Relaxed point defects in ZnTiNb2O8 (P2)

Each is one defect in a periodic cell, named by the atoms that it adds and removes. Nearby atoms may have rearranged, and its site needn't be the most stable one. Unless it was free, the lattice is the bulk crystal's, which may come from another functional.

Zn in place of one O atom (Nb16O63Ti8Zn9, charge +3, atomic moments summing to 0.7 μB), loosely relaxed in r2SCAN:
96
Lattice="9.3984 -5.6872 -0.0043 -9.3984 -5.6872 0.0043 0.2623 -5.6872 -9.9125" pbc="T T T"
Ti -2.037 -14.374 -9.869
Zn 0.193 -11.377 -9.895
Zn 9.634 -11.357 -9.888
Ti 2.608 -8.563 -9.876
O -5.656 -10.131 -9.159
O -0.89 -13.135 -9.054
O 3.597 -10.15 -9.067
O 3.783 -13.122 -9.016
O -1.102 -10.132 -9.018
O 8.297 -10.143 -8.976
O -0.888 -7.404 -9.028
O 3.753 -7.378 -8.964
O 1.523 -14.684 -8.326
O 1.288 -11.887 -8.262
O 6.156 -8.957 -8.313
O -3.215 -8.913 -8.334
O 1.487 -8.947 -8.33
O -3.426 -11.833 -8.18
O 5.969 -11.838 -8.241
O 1.29 -6.112 -8.193
Nb -6.679 -10.672 -7.693
Nb -2.086 -10.694 -7.475
Nb 2.584 -10.746 -7.523
Nb 0.21 -13.549 -7.441
Nb 7.215 -10.706 -7.41
Nb -4.501 -7.837 -7.419
Nb 0.208 -7.809 -7.439
Nb 4.909 -7.839 -7.407
O -0.853 -11.862 -6.644
O 3.812 -11.86 -6.626
O -5.816 -9.016 -6.566
O -0.848 -6.128 -6.617
O 3.642 -9.004 -6.543
O 8.329 -8.953 -6.512
O -1.044 -8.937 -6.529
O 3.775 -6.106 -6.545
O 1.318 -13.309 -5.86
O 1.494 -10.286 -5.9
O -3.182 -10.09 -5.931
O 6.22 -10.17 -5.835
O 1.329 -7.552 -5.828
O -3.402 -7.418 -5.832
O 5.969 -7.422 -5.814
Zn -4.349 -11.288 -4.997
Ti 2.484 -8.975 -4.956
Ti -2.244 -8.66 -4.978
Zn 2.396 -6.159 -5.012
Zn 0.068 -11.371 -4.93
Ti -6.79 -8.56 -4.888
Ti 7.184 -8.601 -4.939
Zn -4.519 -5.709 -4.941
Zn -0.299 -5.783 -4.807
O 3.332 -4.585 -4.182
O -5.668 -7.45 -4.058
O -1.062 -7.467 -4.059
O 3.578 -7.524 -4.108
O 8.349 -7.394 -4.077
O 3.47 -10.262 -4.011
O -1.273 -10.162 -4.046
O -1.245 -4.361 -3.967
O -3.399 -8.954 -3.4
O 1.305 -9.003 -3.372
O 5.999 -8.923 -3.379
O 1.126 -6.096 -3.364
O 1.351 -3.255 -3.412
O 1.15 -11.843 -3.293
O 5.805 -6.131 -3.285
O -3.535 -6.153 -3.233
Nb -2.281 -10.708 -2.466
Nb 0.058 -7.851 -2.479
Nb 4.722 -7.789 -2.524
Nb 0.06 -2.147 -2.491
Nb 2.383 -10.745 -2.385
Nb -4.553 -7.826 -2.376
Nb -2.315 -4.969 -2.417
Nb 2.336 -4.938 -2.352
O -1.009 -6.14 -1.708
O 3.644 -6.113 -1.701
O 8.386 -6.147 -1.671
O -1.2 -8.957 -1.572
O 3.45 -8.92 -1.622
O -5.707 -6.186 -1.645
O 3.461 -3.261 -1.61
O -1.224 -3.208 -1.554
O 1.357 -10.151 -0.853
O 1.186 -7.388 -0.931
O 5.825 -7.412 -0.894
O -3.327 -4.424 -0.877
O 1.275 -4.44 -0.878
O 6.052 -4.431 -0.931
O 1.183 -1.738 -0.901
O -3.513 -7.419 -0.809
Ti 2.355 -8.549 -0.055
Zn -4.558 -5.715 -0.025
Zn 4.728 -5.654 -0.031
Ti -2.377 -2.855 -0.001

Ti in place of one O atom (Nb16O63Ti9Zn8, charge +2), loosely relaxed in r2SCAN:
96
Lattice="9.3984 -5.6872 -0.0043 -9.3984 -5.6872 0.0043 0.2623 -5.6872 -9.9125" pbc="T T T"
Ti -2.068 -14.347 -9.881
Zn 0.169 -11.437 -9.876
Zn 9.603 -11.371 -9.894
Ti 2.58 -8.565 -9.848
O 3.591 -10.158 -9.071
O -0.857 -7.441 -9.06
O -0.904 -13.128 -9.045
O 3.79 -13.105 -9.007
O 8.285 -10.152 -8.982
O -5.578 -10.099 -9.021
O -1.092 -10.15 -9.017
O 3.781 -7.392 -9.012
O 1.482 -14.659 -8.315
O -3.174 -8.904 -8.331
O 1.499 -8.938 -8.304
O 6.152 -8.941 -8.311
O 1.28 -11.889 -8.245
O -3.431 -11.827 -8.164
O 5.968 -11.839 -8.247
O 1.288 -6.13 -8.203
Nb -6.819 -10.572 -7.648
Nb 2.582 -10.751 -7.526
Nb -2.099 -10.674 -7.477
Nb 0.176 -13.53 -7.407
Nb 7.2 -10.687 -7.424
Nb -4.488 -7.857 -7.429
Nb 0.193 -7.787 -7.444
Nb 4.87 -7.821 -7.429
O 3.813 -11.854 -6.631
O -0.873 -11.847 -6.635
O -5.82 -8.956 -6.55
O -0.875 -6.133 -6.644
O 3.632 -8.998 -6.541
O 8.302 -8.952 -6.504
O -1.025 -8.926 -6.514
O 3.734 -6.132 -6.542
O 1.479 -10.284 -5.902
O -3.189 -10.034 -5.949
O 1.29 -13.25 -5.822
O 6.196 -10.16 -5.837
O 1.356 -7.48 -5.796
O -3.396 -7.394 -5.836
O 5.962 -7.414 -5.812
Zn -4.229 -11.333 -5.048
Ti -2.206 -8.595 -4.967
Ti 2.48 -6.146 -5.002
Zn -4.53 -5.73 -4.962
Zn 0.069 -11.376 -4.927
Ti 2.475 -9.01 -4.943
Ti -6.866 -8.618 -4.93
Ti 7.141 -8.617 -4.934
Zn -0.195 -5.663 -4.883
O 3.594 -7.492 -4.164
O -1.265 -10.139 -4.059
O -1.017 -7.399 -4.101
O 8.328 -7.392 -4.086
O 3.359 -4.641 -4.141
O 3.466 -10.293 -4.011
O -5.688 -7.516 -4.049
O -1.258 -4.366 -3.981
O 1.316 -9.006 -3.359
O -3.365 -8.935 -3.4
O 5.98 -8.936 -3.373
O 1.255 -6.115 -3.405
O 1.324 -3.297 -3.397
O 1.135 -11.842 -3.279
O -3.55 -6.157 -3.253
O 5.808 -6.116 -3.277
Nb -2.274 -10.68 -2.472
Nb 0.068 -7.829 -2.476
Nb 4.738 -7.764 -2.494
Nb 0.046 -2.142 -2.514
Nb 2.387 -10.753 -2.366
Nb -4.581 -7.834 -2.417
Nb -2.323 -4.985 -2.433
Nb 2.344 -4.896 -2.276
O -0.969 -6.129 -1.74
O 3.633 -6.142 -1.684
O 8.371 -6.143 -1.677
O -1.19 -8.953 -1.578
O 3.453 -8.954 -1.633
O -5.702 -6.196 -1.64
O 3.462 -3.279 -1.593
O -1.223 -3.221 -1.582
O 5.824 -7.451 -0.875
O 1.179 -7.432 -0.918
O -3.309 -4.468 -0.876
O 6.046 -4.441 -0.934
O 1.166 -1.766 -0.91
O 1.389 -10.2 -0.803
O -3.507 -7.419 -0.835
O 1.24 -4.48 -0.837
Ti 2.402 -8.588 -0.053
Zn -4.597 -5.712 -0.004
Zn 4.727 -5.664 -0.02
Ti -2.352 -2.883 -0.014

Ti in place of one O atom (Nb16O63Ti9Zn8, charge +4), loosely relaxed in r2SCAN:
96
Lattice="9.3984 -5.6872 -0.0043 -9.3984 -5.6872 0.0043 0.2623 -5.6872 -9.9125" pbc="T T T"
Ti -2.069 -14.346 -9.879
Zn 0.158 -11.449 -9.881
Zn 9.614 -11.334 -9.891
Ti -2.046 -8.604 -9.888
Ti 2.597 -8.503 -9.825
O -5.638 -10.087 -9.114
O 3.59 -10.124 -9.083
O -0.901 -13.136 -9.049
O 3.783 -13.09 -9.031
O -1.096 -10.15 -9.019
O 8.285 -10.133 -8.967
O -0.869 -7.422 -9.019
O 3.736 -7.33 -8.919
O 1.519 -14.68 -8.353
O 1.283 -11.919 -8.266
O 5.968 -11.834 -8.25
O 6.137 -8.959 -8.325
O -3.194 -8.918 -8.338
O 1.491 -8.928 -8.306
O -3.458 -11.829 -8.155
O 1.287 -6.11 -8.215
Nb -6.737 -10.64 -7.684
Nb 2.578 -10.769 -7.559
Nb -2.098 -10.703 -7.47
Nb 0.2 -13.582 -7.424
Nb 7.213 -10.703 -7.416
Nb 4.908 -7.864 -7.395
Nb -4.489 -7.842 -7.442
Nb 0.203 -7.788 -7.425
O -0.875 -11.875 -6.65
O 3.802 -11.857 -6.642
O -5.807 -8.987 -6.571
O -0.853 -6.13 -6.624
O 3.622 -9.017 -6.546
O 8.294 -8.953 -6.5
O -1.016 -8.927 -6.52
O 3.694 -6.088 -6.467
O 1.454 -10.298 -5.938
O -3.162 -10.04 -5.947
O 1.294 -13.259 -5.841
O 6.189 -10.143 -5.85
O 1.377 -7.477 -5.789
O -3.393 -7.398 -5.849
O 5.934 -7.398 -5.808
Zn -4.208 -11.301 -5.029
Ti 2.464 -9.087 -4.968
Ti -2.216 -8.601 -4.971
Zn -4.518 -5.729 -4.973
Zn 0.05 -11.389 -4.935
Ti -6.85 -8.599 -4.947
Ti 7.155 -8.621 -4.927
Ti 2.525 -6.222 -4.878
Zn -0.214 -5.662 -4.863
O 3.35 -4.661 -4.179
O 3.567 -7.559 -4.15
O -5.684 -7.51 -4.062
O -1.01 -7.404 -4.092
O 8.336 -7.383 -4.081
O 3.458 -10.319 -4.022
O -1.262 -10.133 -4.049
O -1.263 -4.347 -3.971
O 1.308 -9.012 -3.384
O -3.375 -8.94 -3.407
O 5.968 -8.92 -3.378
O 1.237 -6.074 -3.428
O 1.349 -3.289 -3.396
O 1.138 -11.849 -3.284
O -3.549 -6.157 -3.253
O 5.806 -6.134 -3.272
Nb -2.268 -10.694 -2.469
Nb 0.044 -7.867 -2.489
Nb 0.049 -2.14 -2.513
Nb 2.377 -10.76 -2.37
Nb -4.576 -7.823 -2.423
Nb 4.784 -7.768 -2.416
Nb -2.324 -4.987 -2.424
Nb 2.327 -4.856 -2.239
O -0.98 -6.14 -1.746
O 3.634 -6.119 -1.717
O 8.377 -6.148 -1.663
O -1.195 -8.962 -1.572
O 3.454 -8.929 -1.64
O -5.713 -6.198 -1.63
O 3.446 -3.263 -1.588
O -1.222 -3.215 -1.565
O 1.195 -7.39 -0.97
O 5.843 -7.442 -0.858
O -3.317 -4.452 -0.877
O 6.051 -4.435 -0.939
O 1.177 -1.75 -0.904
O 1.364 -10.156 -0.845
O -3.513 -7.419 -0.83
O 1.227 -4.46 -0.819
Ti 2.371 -8.544 -0.061
Zn -4.578 -5.717 -0.014
Zn 4.728 -5.628 -0.019

Ti in place of one O atom (Nb16O63Ti9Zn8, charge +6), loosely relaxed in r2SCAN:
96
Lattice="9.3984 -5.6872 -0.0043 -9.3984 -5.6872 0.0043 0.2623 -5.6872 -9.9125" pbc="T T T"
Zn 0.24 -17.019 -9.885
Ti -2.05 -14.406 -9.861
Zn 0.167 -11.41 -9.905
Ti -2.056 -8.605 -9.877
Ti 2.602 -8.501 -9.858
O -5.606 -10.173 -9.218
O -0.883 -13.149 -9.081
O 3.595 -10.129 -9.089
O 3.788 -13.133 -9.027
O 8.288 -10.155 -8.967
O -1.104 -10.137 -9.031
O -0.876 -7.39 -9.006
O 3.741 -7.345 -8.92
O 1.546 -14.695 -8.313
O 1.284 -11.902 -8.284
O 6.144 -8.978 -8.311
O -3.21 -8.908 -8.337
O 1.495 -8.919 -8.309
O 5.964 -11.84 -8.228
O 1.318 -6.067 -8.167
O -3.454 -11.838 -8.144
Nb -6.64 -10.583 -7.807
Nb 2.597 -10.765 -7.572
Nb 0.187 -13.522 -7.453
Nb -2.103 -10.695 -7.478
Nb 0.2 -7.777 -7.462
Nb 7.22 -10.716 -7.399
Nb 4.9 -7.885 -7.406
Nb -4.489 -7.828 -7.41
O -0.868 -11.868 -6.658
O 3.798 -11.869 -6.632
O -5.849 -9.033 -6.573
O -0.813 -6.102 -6.589
O 3.618 -9.036 -6.532
O -1.011 -8.911 -6.529
O 8.319 -8.935 -6.517
O 3.641 -6.07 -6.476
O -3.187 -10.045 -5.967
O 1.311 -13.355 -5.862
O 1.443 -10.342 -5.935
O 6.217 -10.146 -5.834
O 1.39 -7.498 -5.783
O -3.395 -7.398 -5.832
O 5.92 -7.397 -5.812
Zn -4.25 -11.289 -5.039
Ti 2.443 -9.17 -4.965
Ti -2.23 -8.652 -4.982
Ti 7.167 -8.585 -4.954
Zn 0.03 -11.408 -4.918
Ti -6.781 -8.508 -4.865
Ti 2.534 -6.367 -4.882
Zn -4.49 -5.719 -4.948
Zn -0.404 -5.792 -4.754
O 3.229 -4.651 -4.287
O -1.299 -10.168 -4.059
O 3.564 -7.566 -4.115
O 8.336 -7.375 -4.076
O 3.48 -10.315 -3.99
O -1.044 -7.485 -4.046
O -5.65 -7.436 -4.049
O -1.257 -4.318 -3.955
O 1.201 -6.061 -3.483
O -3.407 -8.959 -3.419
O 1.304 -9.02 -3.384
O 5.976 -8.898 -3.381
O 1.366 -3.236 -3.392
O 1.149 -11.834 -3.281
O 5.767 -6.133 -3.285
O -3.522 -6.159 -3.222
Nb -2.288 -10.716 -2.472
Nb 0.037 -7.902 -2.465
Nb 0.048 -2.123 -2.496
Nb -4.519 -7.824 -2.37
Nb 4.832 -7.776 -2.377
Nb -2.309 -4.958 -2.415
Nb 2.386 -10.764 -2.342
Nb 2.313 -4.869 -2.275
O -0.981 -6.138 -1.758
O 3.618 -6.101 -1.729
O 8.378 -6.14 -1.664
O -1.2 -8.993 -1.569
O 3.444 -8.903 -1.632
O -5.705 -6.207 -1.622
O 3.446 -3.262 -1.627
O -1.22 -3.198 -1.545
O 1.194 -7.323 -0.979
O -3.338 -4.393 -0.889
O 6.033 -4.417 -0.947
O 1.18 -1.709 -0.887
O 1.351 -10.102 -0.84
O -3.497 -7.419 -0.801
O 5.858 -7.376 -0.844
O 1.235 -4.425 -0.847
Ti 2.343 -8.481 -0.105
Zn -4.492 -5.753 -0.038
Zn 4.732 -5.624 -0.018

Ti in place of one O atom (Nb16O63Ti9Zn8, charge +3, atomic moments summing to 0.9 μB), loosely relaxed in r2SCAN:
96
Lattice="9.3984 -5.6872 -0.0043 -9.3984 -5.6872 0.0043 0.2623 -5.6872 -9.9125" pbc="T T T"
Ti -2.057 -14.344 -9.876
Zn 0.164 -11.44 -9.877
Zn 9.604 -11.361 -9.894
Ti 2.581 -8.53 -9.836
O -5.604 -10.078 -9.059
O 3.597 -10.136 -9.073
O -0.896 -13.142 -9.042
O 3.782 -13.091 -9.02
O -1.097 -10.154 -9.022
O 8.275 -10.151 -8.984
O -0.862 -7.438 -9.042
O 3.752 -7.354 -8.953
O 1.507 -14.676 -8.333
O 1.286 -11.909 -8.258
O 5.967 -11.839 -8.253
O 6.144 -8.953 -8.321
O -3.184 -8.911 -8.337
O 1.498 -8.936 -8.304
O -3.447 -11.828 -8.161
O 1.287 -6.124 -8.217
Nb -6.775 -10.614 -7.674
Nb 2.584 -10.761 -7.545
Nb -2.095 -10.688 -7.479
Nb 0.204 -13.559 -7.402
Nb 7.203 -10.701 -7.422
Nb -4.489 -7.854 -7.438
Nb 4.893 -7.85 -7.417
Nb 0.197 -7.788 -7.434
O -0.871 -11.863 -6.645
O 3.81 -11.856 -6.636
O -5.807 -8.972 -6.555
O -0.867 -6.13 -6.633
O 3.628 -9.007 -6.543
O 8.297 -8.955 -6.508
O -1.023 -8.93 -6.518
O 3.703 -6.098 -6.499
O -3.178 -10.036 -5.951
O 1.473 -10.295 -5.919
O 1.297 -13.249 -5.821
O 6.188 -10.154 -5.845
O 1.364 -7.484 -5.79
O -3.395 -7.396 -5.846
O 5.945 -7.406 -5.815
Zn -4.216 -11.321 -5.04
Ti 2.47 -9.048 -4.954
Ti -2.215 -8.603 -4.975
Zn -4.53 -5.738 -4.961
Zn 0.058 -11.377 -4.931
Ti -6.851 -8.618 -4.935
Ti 7.148 -8.624 -4.937
Ti 2.497 -6.193 -4.932
Zn -0.204 -5.661 -4.877
O 3.593 -7.522 -4.154
O -1.264 -10.132 -4.054
O -1.016 -7.4 -4.096
O 8.329 -7.389 -4.089
O 3.358 -4.65 -4.142
O 3.46 -10.304 -4.009
O -5.685 -7.517 -4.049
O -1.26 -4.357 -3.98
O 1.314 -9.007 -3.367
O -3.368 -8.935 -3.406
O 5.977 -8.934 -3.38
O 1.243 -6.09 -3.418
O 1.336 -3.292 -3.393
O 1.134 -11.842 -3.28
O -3.549 -6.159 -3.251
O 5.809 -6.124 -3.277
Nb -2.277 -10.688 -2.471
Nb 0.047 -7.851 -2.489
Nb 4.761 -7.772 -2.465
Nb 0.042 -2.14 -2.518
Nb 2.381 -10.758 -2.361
Nb -4.575 -7.832 -2.411
Nb -2.324 -4.985 -2.428
Nb 2.34 -4.876 -2.254
O -0.975 -6.135 -1.742
O 3.629 -6.132 -1.699
O 8.371 -6.145 -1.673
O -1.191 -8.958 -1.573
O 3.45 -8.944 -1.628
O -5.705 -6.199 -1.629
O 3.451 -3.269 -1.585
O -1.221 -3.218 -1.576
O 1.187 -7.401 -0.955
O 5.835 -7.438 -0.871
O -3.315 -4.455 -0.881
O 6.042 -4.428 -0.945
O 1.171 -1.753 -0.908
O 1.377 -10.176 -0.818
O -3.503 -7.415 -0.831
O 1.238 -4.466 -0.823
Ti 2.385 -8.549 -0.068
Zn -4.588 -5.704 -0.007
Zn 4.729 -5.644 -0.024
Ti -2.339 -2.888 -0.001

Ti in place of one O atom (Nb16O63Ti9Zn8, charge +5, atomic moments summing to 0.7 μB), loosely relaxed in r2SCAN:
96
Lattice="9.3984 -5.6872 -0.0043 -9.3984 -5.6872 0.0043 0.2623 -5.6872 -9.9125" pbc="T T T"
Ti -2.057 -14.377 -9.869
Zn 0.158 -11.429 -9.893
Zn 9.624 -11.337 -9.89
Ti -2.046 -8.598 -9.882
Ti 2.598 -8.498 -9.838
O -5.63 -10.113 -9.157
O -0.891 -13.141 -9.065
O 3.595 -10.117 -9.085
O 3.786 -13.106 -9.031
O -1.097 -10.138 -9.025
O 8.288 -10.141 -8.969
O -0.874 -7.402 -9.011
O 3.73 -7.322 -8.914
O 1.535 -14.693 -8.326
O 1.286 -11.91 -8.278
O 6.144 -8.966 -8.317
O -3.199 -8.912 -8.338
O 1.492 -8.923 -8.31
O -3.454 -11.832 -8.154
O 5.968 -11.836 -8.241
O 1.294 -6.1 -8.199
Nb -6.691 -10.643 -7.73
Nb 2.587 -10.767 -7.566
Nb -2.098 -10.7 -7.476
Nb 0.197 -13.558 -7.441
Nb 7.218 -10.711 -7.409
Nb 4.905 -7.872 -7.401
Nb -4.492 -7.84 -7.431
Nb 0.201 -7.787 -7.438
O -0.867 -11.87 -6.657
O 3.8 -11.864 -6.64
O -5.816 -9.014 -6.573
O -0.835 -6.119 -6.604
O 3.622 -9.026 -6.541
O -1.017 -8.921 -6.522
O 8.317 -8.948 -6.506
O 3.689 -6.094 -6.468
O -3.172 -10.046 -5.957
O 1.309 -13.301 -5.858
O 1.452 -10.311 -5.94
O 6.208 -10.147 -5.841
O 1.377 -7.481 -5.788
O -3.397 -7.401 -5.842
O 5.935 -7.403 -5.813
Zn -4.219 -11.305 -5.033
Ti 2.462 -9.122 -4.966
Ti -2.233 -8.63 -4.975
Zn -4.504 -5.725 -4.967
Zn 0.042 -11.388 -4.931
Ti -6.806 -8.557 -4.913
Ti 7.164 -8.606 -4.938
Ti 2.52 -6.277 -4.887
Zn -0.328 -5.751 -4.793
O 3.303 -4.653 -4.227
O -1.282 -10.15 -4.052
O 3.562 -7.556 -4.144
O -5.674 -7.475 -4.058
O -1.034 -7.451 -4.064
O 8.337 -7.377 -4.083
O 3.469 -10.316 -4.009
O -1.257 -4.33 -3.958
O 1.215 -6.063 -3.454
O 1.306 -9.015 -3.386
O -3.396 -8.947 -3.409
O 5.973 -8.908 -3.38
O 1.361 -3.263 -3.401
O 1.142 -11.84 -3.287
O 5.79 -6.136 -3.277
O -3.539 -6.157 -3.239
Nb -2.278 -10.707 -2.469
Nb 0.042 -7.886 -2.474
Nb 0.049 -2.134 -2.513
Nb 2.376 -10.76 -2.358
Nb -4.546 -7.816 -2.391
Nb 4.8 -7.772 -2.399
Nb -2.321 -4.971 -2.416
Nb 2.323 -4.856 -2.26
O -0.984 -6.141 -1.751
O 3.626 -6.109 -1.726
O 8.378 -6.148 -1.664
O -1.198 -8.977 -1.569
O 3.444 -8.914 -1.638
O -5.712 -6.198 -1.627
O 3.446 -3.259 -1.607
O -1.22 -3.206 -1.556
O 1.195 -7.365 -0.971
O 5.847 -7.413 -0.855
O -3.326 -4.423 -0.881
O 6.044 -4.428 -0.94
O 1.18 -1.736 -0.903
O 1.357 -10.134 -0.842
O -3.512 -7.417 -0.811
O 1.231 -4.45 -0.834
Ti 2.356 -8.518 -0.074
Zn -4.548 -5.719 -0.023
Zn 4.727 -5.622 -0.018

Nb in place of one O atom (Nb17O63Ti8Zn8, charge +1), loosely relaxed in r2SCAN:
96
Lattice="9.3984 -5.6872 -0.0043 -9.3984 -5.6872 0.0043 0.2623 -5.6872 -9.9125" pbc="T T T"
Zn 0.243 -17.024 -9.899
Ti 2.718 -14.369 -9.895
Ti -2.032 -14.326 -9.875
Zn 0.183 -11.443 -9.853
Zn -4.437 -11.318 -9.857
Ti 2.601 -8.57 -9.848
O -0.897 -7.438 -9.102
O -0.908 -13.126 -9.025
O 3.791 -13.08 -9.016
O 8.264 -10.164 -9.007
O -5.674 -10.057 -8.972
O -1.063 -10.129 -9.003
O 3.615 -10.139 -9.041
O 3.781 -7.39 -9.014
O 1.443 -14.588 -8.395
O -3.191 -8.927 -8.362
O 5.948 -11.866 -8.263
O 1.5 -8.956 -8.323
O 6.156 -8.947 -8.343
O 1.281 -11.887 -8.226
O -3.398 -11.84 -8.207
O 1.202 -6.131 -8.184
Nb 2.581 -10.754 -7.497
Nb -2.103 -10.677 -7.485
Nb 0.157 -7.835 -7.511
Nb 0.194 -13.536 -7.359
Nb 7.176 -10.712 -7.444
Nb -7.017 -10.526 -7.443
Nb -4.515 -7.892 -7.44
Nb 4.883 -7.836 -7.448
O -0.956 -6.197 -6.674
O -0.889 -11.85 -6.621
O 3.816 -11.871 -6.627
O 3.634 -8.985 -6.555
O 3.841 -6.115 -6.631
O 8.298 -8.992 -6.514
O -5.874 -8.897 -6.506
O -1.041 -8.94 -6.514
O -3.201 -10.024 -5.975
O 1.501 -10.28 -5.906
O 6.168 -10.174 -5.862
O 1.301 -7.527 -5.869
O -3.413 -7.412 -5.858
O 1.254 -13.199 -5.771
O 5.99 -7.46 -5.839
Zn -4.094 -11.412 -5.081
Nb 2.493 -6.017 -5.115
Ti 2.462 -8.9 -4.957
Ti -2.186 -8.548 -4.961
Zn -4.549 -5.741 -4.951
Zn -0.11 -5.553 -5.02
Zn 0.089 -11.343 -4.934
Ti 7.163 -8.672 -4.932
Ti -6.884 -8.575 -4.869
O -1.281 -10.147 -4.075
O 3.672 -7.523 -4.142
O -0.998 -7.395 -4.099
O 8.319 -7.437 -4.077
O 3.454 -10.288 -4.027
O -5.689 -7.48 -4.002
O 3.369 -4.529 -4.035
O -1.284 -4.438 -4.01
O 1.322 -8.996 -3.375
O 6.004 -8.966 -3.362
O -3.36 -8.927 -3.408
O 1.125 -11.846 -3.281
O -3.542 -6.181 -3.26
O 1.263 -6.135 -3.346
O 5.825 -6.133 -3.277
O 1.296 -3.288 -3.345
Nb -2.28 -10.663 -2.473
Nb 4.742 -7.802 -2.504
Nb 0.037 -2.119 -2.485
Nb 2.418 -10.761 -2.417
Nb -4.568 -7.851 -2.378
Nb 0.106 -7.822 -2.448
Nb -2.317 -5.024 -2.43
Nb 2.352 -4.941 -2.248
O 3.668 -6.156 -1.667
O -0.961 -6.137 -1.709
O 8.372 -6.123 -1.674
O 3.488 -8.976 -1.616
O -1.182 -8.95 -1.581
O -5.687 -6.191 -1.624
O 3.456 -3.276 -1.561
O -1.222 -3.248 -1.592
O 6.022 -4.414 -0.961
O 1.394 -10.202 -0.859
O 1.211 -7.444 -0.932
O 5.849 -7.448 -0.898
O -3.318 -4.491 -0.875
O 1.167 -1.766 -0.885
O -3.477 -7.405 -0.847
O 1.269 -4.486 -0.798
Zn 4.725 -5.649 -0.017
Ti -2.37 -2.906 -0.035

Nb in place of one O atom (Nb17O63Ti8Zn8, charge +3), loosely relaxed in r2SCAN:
96
Lattice="9.3984 -5.6872 -0.0043 -9.3984 -5.6872 0.0043 0.2623 -5.6872 -9.9125" pbc="T T T"
Ti -1.978 -14.359 -9.897
Zn 0.194 -11.472 -9.89
Zn 9.639 -11.371 -9.894
Zn -4.386 -11.224 -9.837
Ti 2.546 -8.518 -9.821
O -1.086 -10.188 -9.07
O 8.214 -10.231 -9.064
O -0.853 -7.465 -9.076
O -0.888 -13.15 -9.012
O 3.702 -12.984 -9.05
O 3.652 -10.065 -8.99
O 3.748 -7.337 -8.987
O -5.467 -9.821 -8.768
O -3.099 -8.909 -8.363
O 1.462 -14.589 -8.321
O 5.907 -11.922 -8.297
O 6.181 -8.982 -8.349
O 1.483 -8.902 -8.254
O -3.419 -11.866 -8.196
O 1.271 -11.846 -8.21
O 1.269 -6.105 -8.143
Nb -4.636 -8.018 -7.6
Nb 2.629 -10.751 -7.503
Nb 7.119 -10.774 -7.473
Nb -2.098 -10.696 -7.532
Nb -6.882 -10.541 -7.51
Nb 4.863 -7.901 -7.488
Nb 0.119 -7.771 -7.466
Nb 0.2 -13.456 -7.366
O -0.89 -11.851 -6.619
O 3.781 -11.936 -6.635
O 3.819 -6.173 -6.604
O -0.921 -6.142 -6.648
O -1.039 -8.956 -6.548
O 3.635 -9.025 -6.5
O 8.361 -9.019 -6.518
O -5.909 -8.95 -6.411
O -3.221 -10.083 -6.006
O -3.486 -7.491 -5.955
O 1.513 -10.328 -5.854
O 6.157 -10.208 -5.886
O 5.981 -7.503 -5.877
O 1.349 -7.598 -5.757
O 1.264 -13.228 -5.746
Zn 0.127 -4.784 -5.451
Zn -4.126 -11.473 -5.108
Ti -2.32 -8.6 -5.065
Nb 2.389 -6.1 -5.112
Zn -4.505 -5.89 -4.97
Zn 0.077 -11.392 -4.912
Ti 2.499 -9.109 -4.889
Ti 7.112 -8.689 -4.943
Ti -6.842 -8.521 -4.786
O -1.316 -10.217 -4.109
O -1.073 -7.521 -4.115
O 3.609 -7.511 -4.109
O 8.333 -7.464 -4.096
O 3.295 -4.609 -4.088
O -1.281 -4.482 -4.084
O 3.535 -10.318 -3.957
O -5.677 -7.503 -3.912
O -3.383 -8.946 -3.459
O 5.997 -8.951 -3.383
O 1.343 -9.042 -3.318
O 1.263 -6.161 -3.276
O 5.803 -6.139 -3.289
O 1.305 -3.275 -3.295
O 1.166 -11.821 -3.24
O -3.525 -6.241 -3.241
Nb 0.025 -7.784 -2.626
Nb -2.281 -10.647 -2.529
Nb 4.742 -7.784 -2.484
Nb -2.293 -5.034 -2.507
Nb 0.014 -2.083 -2.488
Nb 2.45 -10.787 -2.312
Nb -4.483 -7.936 -2.244
Nb 2.312 -4.929 -2.216
O -0.968 -6.144 -1.737
O 3.668 -6.119 -1.656
O 8.353 -6.105 -1.68
O -1.159 -8.948 -1.602
O 3.481 -8.941 -1.575
O -5.64 -6.205 -1.555
O -1.193 -3.254 -1.614
O 3.409 -3.255 -1.533
O 5.917 -4.248 -1.074
O 1.147 -7.433 -0.889
O 5.869 -7.411 -0.91
O -3.317 -4.443 -0.935
O -3.428 -7.349 -0.781
O 1.141 -1.719 -0.847
O 1.496 -10.235 -0.711
O 1.283 -4.469 -0.735
Ti 2.304 -8.528 -0.053
Ti -2.368 -2.943 -0.072
Zn 4.742 -5.561 -0.042
